Relaxed structures: Fm-3m Ag(111) on C2/m Ca3V2O8(11-2)

8 cells of Ag(111) on 1 of Ca3V2O8(11-2), with [10-1] along [1-10]; the film is strained by +1.4% and −4.9% in the plane and +1.6% along its normal. The learned potential PET-MAD placed the film on the substrate, for up to three pairs of terminations. DFT then relaxed up to 6 Å on each side of the interface, with the rest of the substrate held and the rest of the film rigid, and the same atoms of each slab alone.

The interface (40 Ag, 21 Ca, 56 O and 14 V atoms), relaxed in r2SCAN+rVV10:
131
Lattice="5.4898 0 0 2.6981 10.1354 0 0 0 44.8" pbc="T T F"
O 1.995 3.261 6.532
O 1.19 0.019 6.962
O 3.964 0.737 7.064
O 2.246 5.912 7.302
Ca 5.708 2.117 7.685
V 2.597 4.253 7.703
Ca 2.639 8.289 7.738
V 5.395 10.031 7.739
O 5.787 8.315 7.781
O 4.311 4.069 8.047
Ca 5.513 6.083 8.052
O 1.615 3.74 9.059
O 2.407 0.473 9.338
O 3.89 7.001 9.496
O 7.801 9.318 9.667
O 6.612 6.485 10.01
O 5.219 1.996 10.095
V 2.725 6.441 10.649
Ca 2.775 2.297 10.716
Ca 5.471 8.6 10.704
V 5.367 0.404 10.786
Ca 5.509 4.274 10.803
O 3.097 4.837 11.13
O 1.248 0.137 11.785
O 4.004 0.262 11.792
O 2.773 7.443 12.001
O 5.497 5.775 12.425
O 1.422 2.957 12.673
O 4.116 2.953 12.68
O 5.511 8.443 13.196
Ca 2.8 0.651 13.649
V 5.518 2.675 13.629
Ca 2.766 4.748 13.69
Ca 2.733 8.846 13.731
V 5.504 6.821 13.75
O 5.511 1.054 14.184
O 4.11 6.539 14.707
O 6.906 6.543 14.7
O 5.524 3.722 14.954
O 2.759 2.054 15.379
O 4.076 9.367 15.633
O 6.871 9.371 15.627
O 2.773 4.722 16.149
Ca 5.517 1.027 16.643
Ca 2.759 7.065 16.602
V 5.477 9.089 16.583
V 2.766 3.1 16.704
Ca 5.484 5.125 16.684
O 5.47 7.468 17.137
O 1.372 2.818 17.66
O 4.168 2.823 17.653
O 2.786 0.001 17.908
O 2.719 8.468 18.332
O 6.827 5.647 18.587
O 4.133 5.651 18.58
O 5.524 1.001 19.103
V 2.739 5.369 19.536
Ca 2.745 1.404 19.638
Ca 5.51 3.344 19.556
Ca 5.477 7.442 19.597
V 2.725 9.515 19.657
O 2.732 3.747 20.091
O 4.127 9.237 20.607
O 6.821 9.233 20.614
O 2.746 6.415 20.861
O 5.315 4.643 21.411
O 4.254 1.822 21.485
O 1.54 1.941 21.576
O 5.198 7.302 22.094
V 5.632 1.617 22.491
Ca 5.469 9.823 22.475
Ca 3.071 3.651 22.585
Ca 2.802 7.825 22.571
V 5.569 5.734 22.682
O 0.337 0.006 23.099
O 1.698 5.682 23.275
O 5.512 2.693 23.771
O 4.435 5.288 23.901
O 3.05 1.272 24.066
O 6.577 8.468 24.12
O 3.867 8.102 25.023
O 2.429 3.768 25.197
Ca 5.194 0.02 25.401
Ca 2.763 6.048 25.405
V 5.567 7.998 25.438
V 2.714 2.084 25.52
Ca 5.581 3.837 25.703
O 6.03 6.418 25.959
O 1.315 1.484 26.267
O 4.148 1.967 26.437
O 6.064 9.142 26.576
Ag 6.565 6.426 28.649
Ag 1.117 1.407 28.722
Ag 2.458 3.963 28.69
Ag 3.808 6.436 28.677
Ag 3.878 1.401 28.776
Ag 5.199 3.961 28.826
Ag 2.445 8.945 28.777
Ag 5.17 8.988 28.751
Ag 2.492 2.319 31.083
Ag 5.24 2.299 31.127
Ag 3.843 4.847 31.141
Ag 6.596 4.849 31.125
Ag 2.458 7.362 31.106
Ag 5.211 7.366 31.077
Ag 3.827 9.914 31.094
Ag 6.566 9.911 31.108
Ag 2.503 0.698 33.482
Ag 5.248 0.698 33.482
Ag 1.119 3.232 33.482
Ag 3.864 3.232 33.482
Ag 2.48 5.766 33.482
Ag 5.225 5.766 33.482
Ag 3.841 8.3 33.482
Ag 6.586 8.3 33.482
Ag 1.131 1.604 35.859
Ag 3.875 1.604 35.859
Ag 2.491 4.138 35.859
Ag 5.236 4.138 35.859
Ag 3.852 6.672 35.859
Ag 6.597 6.672 35.859
Ag 2.468 9.206 35.859
Ag 5.213 9.206 35.859
Ag 2.503 2.508 38.264
Ag 5.248 2.508 38.264
Ag 3.864 5.042 38.264
Ag 6.609 5.042 38.264
Ag 2.48 7.576 38.264
Ag 5.224 7.576 38.264
Ag 3.84 10.11 38.264
Ag 6.585 10.11 38.264

The slab of C2/m Ca3V2O8(11-2) alone (21 Ca, 56 O and 14 V atoms), relaxed in r2SCAN+rVV10:
91
Lattice="5.4898 0 0 2.6981 10.1354 0 0 0 33.6" pbc="T T F"
O 1.995 3.261 6.669
O 1.19 0.019 7.099
O 3.964 0.737 7.202
O 2.246 5.912 7.44
Ca 5.708 2.117 7.823
V 2.597 4.253 7.841
Ca 2.639 8.289 7.876
O 5.787 8.315 7.919
V 5.395 10.031 7.877
O 4.311 4.069 8.184
Ca 5.513 6.083 8.189
O 1.615 3.74 9.197
O 2.407 0.473 9.476
O 3.89 7.001 9.633
O 7.801 9.318 9.804
O 6.612 6.485 10.148
O 5.219 1.996 10.232
V 2.725 6.441 10.787
Ca 5.471 8.6 10.841
V 5.367 0.404 10.923
Ca 2.775 2.297 10.854
Ca 5.509 4.274 10.941
O 3.097 4.837 11.268
O 1.248 0.137 11.923
O 4.004 0.262 11.93
O 2.773 7.443 12.138
O 5.497 5.775 12.563
O 1.422 2.957 12.811
O 4.116 2.953 12.817
O 5.511 8.443 13.333
Ca 2.8 0.651 13.786
V 5.518 2.675 13.767
Ca 2.766 4.748 13.827
V 5.504 6.821 13.888
Ca 2.733 8.846 13.869
O 5.511 1.054 14.322
O 4.11 6.539 14.844
O 6.906 6.543 14.838
O 5.524 3.722 15.092
O 2.759 2.054 15.517
O 4.076 9.367 15.771
O 6.871 9.371 15.764
O 2.773 4.722 16.287
Ca 2.759 7.065 16.74
V 5.477 9.089 16.72
Ca 5.517 1.027 16.781
V 2.766 3.1 16.841
Ca 5.484 5.125 16.822
O 5.47 7.468 17.275
O 1.372 2.818 17.798
O 4.168 2.823 17.791
O 2.786 0.001 18.045
O 2.719 8.468 18.47
O 6.827 5.647 18.724
O 4.133 5.651 18.718
O 5.524 1.001 19.24
Ca 5.51 3.344 19.693
V 2.739 5.369 19.674
Ca 5.477 7.442 19.734
Ca 2.745 1.404 19.776
V 2.725 9.515 19.795
O 2.732 3.747 20.228
O 4.127 9.237 20.745
O 6.821 9.233 20.751
O 2.746 6.415 20.999
O 5.463 4.901 21.352
O 1.562 1.788 21.634
O 4.337 1.98 21.601
O 5.124 7.421 22.361
V 5.678 1.677 22.63
Ca 2.719 7.94 22.606
Ca 2.771 3.626 22.695
Ca 5.457 9.899 22.725
V 5.51 5.802 22.773
O 0.334 0.088 23.334
O 1.623 5.743 23.413
O 5.973 2.925 23.719
O 4.343 5.189 23.9
O 3.195 1.63 24.04
O 6.638 8.497 24.39
Ca 2.754 6.113 25.374
O 3.95 8.129 25.424
O 2.469 3.877 25.644
V 2.887 2.168 25.653
Ca 5.624 3.93 25.663
V 5.669 7.955 25.742
Ca 8.045 10.063 25.752
O 6.025 6.287 26.093
O 1.642 1.278 26.304
O 4.396 2.038 26.426
O 6.283 8.918 26.929

The strained slab of Fm-3m Ag(111) alone (40 Ag atoms), relaxed in r2SCAN+rVV10:
40
Lattice="5.4898 0 0 2.6981 10.1354 0 0 0 23.04" pbc="T T F"
Ag 1.113 1.384 6.74
Ag 3.858 1.384 6.74
Ag 2.474 3.918 6.738
Ag 5.22 3.916 6.742
Ag 3.834 6.452 6.739
Ag 6.579 6.452 6.741
Ag 2.451 8.985 6.74
Ag 5.195 8.985 6.738
Ag 2.485 2.29 9.14
Ag 5.231 2.292 9.142
Ag 3.848 4.825 9.14
Ag 6.593 4.824 9.142
Ag 2.463 7.36 9.141
Ag 5.208 7.359 9.139
Ag 3.824 9.893 9.142
Ag 6.568 9.893 9.142
Ag 2.501 0.669 11.521
Ag 5.246 0.669 11.521
Ag 1.117 3.203 11.521
Ag 3.862 3.203 11.521
Ag 2.478 5.736 11.521
Ag 5.223 5.736 11.521
Ag 3.839 8.27 11.521
Ag 6.584 8.27 11.521
Ag 1.129 1.575 13.898
Ag 3.873 1.575 13.898
Ag 2.489 4.109 13.898
Ag 5.234 4.109 13.898
Ag 3.85 6.642 13.898
Ag 6.595 6.642 13.898
Ag 2.466 9.176 13.898
Ag 5.211 9.176 13.898
Ag 2.501 2.479 16.302
Ag 5.246 2.479 16.302
Ag 3.862 5.013 16.302
Ag 6.607 5.013 16.302
Ag 2.478 7.547 16.302
Ag 5.222 7.547 16.302
Ag 3.838 10.08 16.302
Ag 6.583 10.08 16.302
